Relaxed structures: P63/mmc AuSn(10-11) on I-42m V3S(100)

3 cells of AuSn(10-11) on 2 of V3S(100), with [01-1-1] along [001]; the film is strained by +1.0% and −4.0% in the plane and +2.3% along its normal. The learned potential PET-MAD placed the film on the substrate, for up to three pairs of terminations. DFT then relaxed up to 6 Å on each side of the interface, with the rest of the substrate held and the rest of the film rigid, and the same atoms of each slab alone.

The interface (24 Au, 24 S, 24 Sn and 72 V atoms), relaxed in r2SCAN+rVV10:
144
Lattice="9.0424 0 0 0 9.3823 0 0 0 38.4" pbc="T T F"
V 1.182 3.915 6.581
V 5.703 3.915 6.581
V 3.349 5.465 6.578
V 7.87 5.465 6.578
S 4.501 1.897 7.037
S 9.022 1.897 7.037
S 0.04 7.477 7.047
S 4.561 7.477 7.047
V 2.226 1.499 7.456
V 6.747 1.499 7.456
V 2.316 7.888 7.461
V 6.837 7.888 7.461
V 3.383 3.826 8.079
V 7.904 3.826 8.079
V 1.152 5.55 8.081
V 5.674 5.55 8.081
V 4.519 0 8.503
V 9.041 0 8.503
V 1.099 2.731 9.107
V 5.62 2.731 9.107
V 3.43 6.644 9.098
V 7.952 6.644 9.098
S 2.258 0.006 9.198
S 6.779 0.006 9.198
S 0.007 4.694 9.945
S 4.528 4.694 9.945
V 3.366 1.847 10.086
V 7.887 1.847 10.086
V 1.157 7.535 10.078
V 5.678 7.535 10.078
V 2.266 4.689 10.551
V 6.787 4.689 10.551
V 1.07 0.84 11.063
V 5.591 0.84 11.063
V 3.448 8.542 11.058
V 7.97 8.542 11.058
S 2.261 2.704 11.9
S 6.782 2.704 11.9
V 0 3.356 11.9
V 4.521 3.356 11.9
V 0 6.027 11.9
V 4.521 6.027 11.9
S 2.261 6.678 11.9
S 6.782 6.678 11.9
V 3.446 0.857 12.757
V 7.967 0.857 12.757
V 1.075 8.526 12.757
V 5.596 8.526 12.757
V 2.261 4.691 13.235
V 6.782 4.691 13.235
V 1.167 1.878 13.778
V 5.689 1.878 13.778
V 3.354 7.504 13.778
V 7.875 7.504 13.778
S 0 4.691 13.887
S 4.521 4.691 13.887
V 3.403 2.837 14.645
S 2.243 9.335 14.581
S 6.778 9.362 14.59
V 7.947 2.837 14.654
V 1.082 6.574 14.776
V 5.601 6.574 14.753
V 4.507 9.349 15.266
V 9.034 9.357 15.264
V 1.197 3.846 15.728
V 5.722 3.832 15.7
V 3.341 5.544 15.76
V 7.881 5.573 15.76
V 2.238 1.317 16.425
S 4.522 1.975 16.439
V 6.787 1.346 16.478
S 0.01 1.994 16.476
V 6.826 8.062 16.648
S 0.053 7.406 16.735
S 4.532 7.4 16.695
V 2.279 8.055 16.652
V 3.335 3.743 17.424
V 7.888 3.826 17.382
V 5.697 5.45 17.434
V 1.2 5.477 17.54
V 4.402 0.084 17.939
V 9.012 0.093 17.942
V 5.62 2.636 18.409
V 1.225 2.704 18.396
V 3.416 6.413 18.541
V 7.993 6.433 18.514
S 6.673 0.347 18.553
S 2.261 0.599 18.649
V 5.844 7.532 18.8
V 1.411 7.708 18.964
V 7.929 2.187 19.286
S 4.454 4.443 19.342
S 8.993 4.451 19.39
V 6.715 4.598 19.749
V 3.509 2.276 19.934
V 2.199 4.359 20
Sn 4.19 8.454 20.696
Au 8.644 9.04 20.687
Au 6.828 6.995 21.13
Au 6.012 2.354 21.184
Au 2.38 6.652 21.319
Sn 1.128 1.823 21.407
Au 3.681 1.13 22.391
Sn 3.671 4.004 22.533
Au 0.838 4.48 22.46
Sn 6.875 4.601 22.618
Sn 6.506 0.135 22.731
Sn 0.11 7.142 22.72
Au 4.769 6.678 23.139
Au 8.407 2.254 23.547
Au 2.441 8.463 23.766
Sn 6.789 7.269 25.074
Sn 3.919 1.033 25.179
Sn 0.894 4.14 25.213
Au 3.711 3.881 25.337
Sn 0.522 0.521 25.463
Au 6.784 0.865 25.467
Sn 6.437 3.658 25.48
Au 0.641 7.12 25.493
Sn 3.446 6.597 25.641
Au 2.081 2.233 26.956
Au 8.109 5.36 26.956
Au 5.095 8.488 26.956
Sn 6.689 0.919 28.364
Sn 3.675 4.047 28.364
Sn 0.66 7.174 28.364
Au 0.449 0.608 28.555
Au 6.477 3.736 28.555
Au 3.463 6.863 28.555
Sn 3.232 0.289 28.744
Sn 0.218 3.417 28.744
Sn 6.246 6.544 28.744
Au 4.813 2.121 30.155
Au 1.799 5.248 30.155
Au 7.827 8.376 30.155
Sn 0.273 0.913 31.52
Sn 6.301 4.04 31.52
Sn 3.287 7.168 31.52
Au 2.929 0.464 31.564
Au 8.957 3.592 31.564
Au 5.943 6.719 31.564
Sn 5.853 0.152 31.929
Sn 2.838 3.28 31.929
Sn 8.867 6.407 31.929

The strained slab of P63/mmc AuSn(10-11) alone (24 Au and 24 Sn atoms), relaxed in r2SCAN+rVV10:
48
Lattice="9.0424 0 0 0 9.3823 0 0 0 24" pbc="T T F"
Au 5.473 2.585 6.514
Au 2.459 5.711 6.515
Au 8.487 8.839 6.514
Sn 1.087 1.313 7.345
Sn 7.116 4.441 7.345
Sn 4.102 7.568 7.345
Au 3.742 0.897 7.854
Au 0.727 4.024 7.855
Au 6.756 7.152 7.855
Sn 6.493 0.543 7.985
Sn 3.479 3.67 7.986
Sn 0.465 6.798 7.985
Au 8.183 2.305 9.296
Au 5.169 5.432 9.296
Au 2.154 8.56 9.296
Sn 3.798 0.991 10.725
Sn 0.784 4.118 10.725
Sn 6.812 7.245 10.725
Au 6.589 0.714 10.925
Au 3.576 3.842 10.926
Au 0.561 6.968 10.925
Sn 0.347 0.44 11.083
Sn 6.375 3.567 11.083
Sn 3.361 6.695 11.083
Au 1.989 2.212 12.513
Au 8.017 5.34 12.513
Au 5.003 8.467 12.513
Sn 6.597 0.899 13.921
Sn 3.583 4.026 13.921
Sn 0.569 7.153 13.921
Au 0.357 0.588 14.111
Au 6.386 3.715 14.111
Au 3.372 6.843 14.111
Sn 3.14 0.269 14.301
Sn 0.126 3.396 14.301
Sn 6.154 6.524 14.301
Au 4.722 2.1 15.711
Au 1.708 5.228 15.711
Au 7.736 8.355 15.711
Au 2.837 0.444 17.12
Sn 0.181 0.893 17.076
Au 8.865 3.571 17.12
Sn 6.21 4.02 17.076
Au 5.851 6.699 17.12
Sn 3.196 7.147 17.076
Sn 5.761 0.132 17.485
Sn 2.747 3.259 17.485
Sn 8.775 6.386 17.485

The interface (24 Au, 24 S, 24 Sn and 72 V atoms), relaxed in r2SCAN+rVV10:
144
Lattice="9.0424 0 0 0 9.3823 0 0 0 40.32" pbc="T T F"
S 0.004 4.671 7.406
S 4.526 4.671 7.406
V 3.448 1.382 7.705
V 7.969 1.382 7.705
V 1.082 8.015 7.696
V 5.603 8.015 7.696
V 2.266 4.675 8.196
V 6.787 4.675 8.196
V 1.091 0.825 8.62
V 5.613 0.825 8.62
V 3.438 8.558 8.611
V 7.959 8.558 8.611
S 2.278 2.684 9.349
S 6.8 2.684 9.349
S 2.256 6.689 9.319
S 6.777 6.689 9.319
V 4.52 3.302 9.375
V 9.041 3.302 9.375
V 0.012 6.075 9.353
V 4.533 6.075 9.353
V 3.458 0.866 10.316
V 7.98 0.866 10.316
V 1.072 8.505 10.308
V 5.593 8.505 10.308
V 2.258 4.693 10.696
V 6.779 4.693 10.696
V 1.189 1.91 11.286
V 5.71 1.91 11.286
S -0.001 4.703 11.327
S 4.521 4.703 11.327
V 3.337 7.456 11.272
V 7.858 7.456 11.272
S 2.263 9.373 12.115
S 6.784 9.373 12.115
V 3.434 2.835 12.191
V 7.956 2.835 12.191
V 1.09 6.555 12.199
V 5.611 6.555 12.199
V 0 0 12.717
V 4.521 0 12.717
V 1.185 3.834 13.196
V 5.707 3.834 13.196
V 3.336 5.548 13.196
V 7.857 5.548 13.196
V 2.261 1.335 14.053
V 6.782 1.335 14.053
S 0 1.987 14.053
S 4.521 1.987 14.053
S 0 7.396 14.053
S 4.521 7.396 14.053
V 2.261 8.047 14.053
V 6.782 8.047 14.053
V 3.336 3.834 14.909
V 7.857 3.834 14.909
V 1.185 5.548 14.909
V 5.707 5.548 14.909
V 0 0 15.388
V 4.521 0 15.388
V 1.098 2.82 15.923
V 5.613 2.823 15.918
V 3.422 6.555 15.925
V 7.952 6.566 15.93
S 2.261 0.008 16.014
S 6.789 9.38 16.035
V 3.34 1.879 16.829
S 9.023 4.628 16.764
S 4.535 4.738 16.772
V 1.197 7.515 16.822
V 7.869 1.891 16.876
V 5.677 7.503 16.86
V 2.265 4.688 17.408
V 6.771 4.677 17.444
V 1.071 0.896 17.817
V 3.45 8.504 17.822
V 5.613 0.846 17.885
V 7.968 8.55 17.901
V 4.521 3.28 18.608
V 0.02 6.093 18.571
S 6.806 2.686 18.745
S 6.762 6.68 18.673
S 2.248 2.682 18.788
S 2.285 6.716 18.788
V 0.028 3.361 18.863
V 4.507 6.019 18.928
V 1.039 8.576 19.441
V 3.483 0.822 19.459
V 7.953 0.893 19.699
V 5.605 8.499 19.662
V 6.8 4.704 20.032
V 2.281 4.718 20.072
V 8.076 7.254 20.493
V 1.137 1.548 20.561
V 5.494 1.951 20.559
S 0.022 5.069 20.593
V 3.291 7.931 20.592
S 4.545 4.232 20.672
Au 5.664 6.734 21.712
Au 7.873 2.673 21.903
Au 3.236 0.814 22.124
Au 0.707 8.58 22.101
Sn 6.944 9.239 22.158
Au 2.148 3.391 22.495
Sn 2.055 6.119 22.585
Sn 5.211 2.44 23.348
Sn 7.318 5.041 23.286
Sn 0.673 1.466 23.702
Sn 4.14 8.116 23.654
Au 4.547 5.343 23.796
Au 0.13 6.76 24.412
Au 6.258 0.289 24.792
Au 3.225 3.353 25.096
Sn 1.774 8.156 26.136
Sn 7.857 2.046 26.167
Au 7.715 4.885 26.191
Au 1.633 1.598 26.4
Sn 4.934 5.186 26.456
Au 4.688 8.012 26.496
Sn 7.481 7.697 26.561
Sn 1.325 4.54 26.724
Sn 4.401 1.397 26.759
Au 0.013 0.128 28.042
Au 6.041 3.256 28.042
Au 3.027 6.383 28.042
Sn 1.607 1.942 29.45
Sn 7.635 5.07 29.45
Sn 4.621 8.197 29.45
Au 4.41 1.632 29.641
Au 1.396 4.759 29.641
Au 7.424 7.886 29.641
Sn 7.192 1.312 29.831
Sn 4.178 4.44 29.831
Sn 1.164 7.567 29.831
Au 2.746 0.017 31.241
Au 8.774 3.144 31.241
Au 5.76 6.271 31.241
Au 6.889 1.487 32.65
Sn 4.234 1.936 32.606
Au 3.875 4.615 32.65
Sn 1.219 5.064 32.606
Au 0.861 7.742 32.65
Sn 7.248 8.191 32.606
Sn 0.771 1.175 33.015
Sn 6.799 4.303 33.015
Sn 3.785 7.43 33.015

The interface (24 Au, 24 S, 24 Sn and 72 V atoms), relaxed in r2SCAN+rVV10:
144
Lattice="9.0424 0 0 0 9.3823 0 0 0 38.4" pbc="T T F"
V 0 0.001 6.521
V 4.521 0.001 6.521
S 2.261 9.378 6.636
S 6.782 9.378 6.636
V 1.123 2.474 7.216
V 5.644 2.474 7.216
V 3.398 6.916 7.21
V 7.92 6.916 7.21
S 0.003 4.7 7.439
S 4.524 4.7 7.439
V 3.402 1.756 7.825
V 7.923 1.756 7.825
V 1.116 7.619 7.821
V 5.637 7.619 7.821
V 2.265 4.687 8.242
V 6.786 4.687 8.242
V 1.124 0.779 8.838
V 5.645 0.779 8.838
V 3.396 8.6 8.837
V 7.917 8.6 8.837
S 2.22 2.736 9.555
S 6.741 2.736 9.555
V 4.481 3.373 9.585
V 9.002 3.373 9.585
V 0.04 6.009 9.589
V 4.561 6.009 9.589
S 2.302 6.64 9.553
S 6.824 6.64 9.553
V 3.451 0.912 10.477
V 7.972 0.912 10.477
V 1.072 8.467 10.476
V 5.593 8.467 10.476
V 2.259 4.687 10.914
V 6.78 4.687 10.914
V 1.165 1.898 11.473
V 5.686 1.898 11.473
V 3.355 7.482 11.472
V 7.877 7.482 11.472
S 0 4.691 11.555
S 4.521 4.691 11.555
S 2.261 0 12.273
S 6.782 0 12.273
V 3.428 2.813 12.382
V 7.949 2.813 12.382
V 1.093 6.569 12.382
V 5.615 6.569 12.382
V 0 0 12.924
V 4.521 0 12.924
V 1.185 3.834 13.403
V 5.707 3.834 13.403
V 3.336 5.548 13.403
V 7.857 5.548 13.403
V 2.261 1.335 14.26
V 6.782 1.335 14.26
S 0 1.987 14.26
S 4.521 1.987 14.26
S 0 7.396 14.26
S 4.521 7.396 14.26
V 2.261 8.047 14.26
V 6.782 8.047 14.26
V 7.868 3.846 15.11
V 3.339 3.85 15.101
V 1.17 5.511 15.12
V 5.688 5.513 15.108
V 4.523 0.013 15.564
V 9.041 0.007 15.579
V 1.107 2.807 16.13
V 5.645 2.821 16.096
V 3.421 6.545 16.134
V 7.947 6.525 16.138
S 2.261 0.038 16.221
S 6.801 0.063 16.222
V 1.14 7.494 16.942
V 5.645 7.54 16.895
V 3.402 1.909 16.994
S 4.491 4.63 16.998
S 9.018 4.608 17.011
V 7.919 1.927 17.101
V 6.748 4.623 17.636
V 2.244 4.69 17.671
V 1.099 0.823 18.102
V 5.625 0.855 18.066
V 3.43 8.592 18.081
V 7.944 8.579 18.104
S 6.83 6.632 18.654
S 2.255 2.71 18.839
V 0.019 6.15 18.787
V 4.567 6.223 18.815
S 2.309 6.686 18.821
V 4.553 3.175 18.898
S 6.759 2.737 19.009
V 9.032 3.26 18.968
V 5.646 8.384 19.627
V 1.194 8.505 19.587
V 7.74 0.825 19.743
V 3.549 0.907 19.728
Au 3.632 4.749 20.801
Au 0.981 1.441 20.945
Au 8.157 7.748 20.986
Sn 8.765 5.137 21.273
Sn 5.25 2.818 21.797
Au 5.084 0.081 21.946
Sn 5.109 6.69 21.926
Sn 2.442 8.921 22.209
Au 8.056 2.773 22.315
Au 2.087 6.183 22.463
Sn 1.95 3.398 22.617
Sn 7.669 0.203 22.824
Au 6.646 4.924 23.351
Au 3.705 1.598 23.917
Au 0.486 7.815 23.911
Sn 8.121 3.075 25.127
Au 4.989 6.308 25.136
Sn 5.304 9.108 25.129
Sn 2.216 6.069 25.253
Au 1.932 3.205 25.389
Au 8.102 0.063 25.588
Sn 4.776 3.575 25.645
Sn 7.717 6.521 25.594
Sn 1.797 0.413 25.681
Au 6.452 1.708 26.986
Au 0.424 4.836 26.986
Au 3.438 7.963 26.986
Sn 2.017 3.022 28.393
Sn 5.031 6.149 28.393
Sn 8.046 9.277 28.393
Au 1.806 0.205 28.584
Au 4.82 3.333 28.584
Au 7.834 6.46 28.584
Sn 4.588 0.524 28.774
Sn 7.603 3.652 28.774
Sn 1.574 6.779 28.774
Au 0.142 1.82 30.184
Au 3.156 4.948 30.184
Au 6.17 8.075 30.184
Sn 4.644 3.028 31.549
Sn 7.658 6.155 31.549
Sn 1.63 9.283 31.549
Au 4.285 0.349 31.593
Au 7.3 3.477 31.593
Au 1.271 6.604 31.593
Sn 7.209 0.661 31.958
Sn 1.181 3.789 31.958
Sn 4.195 6.916 31.958
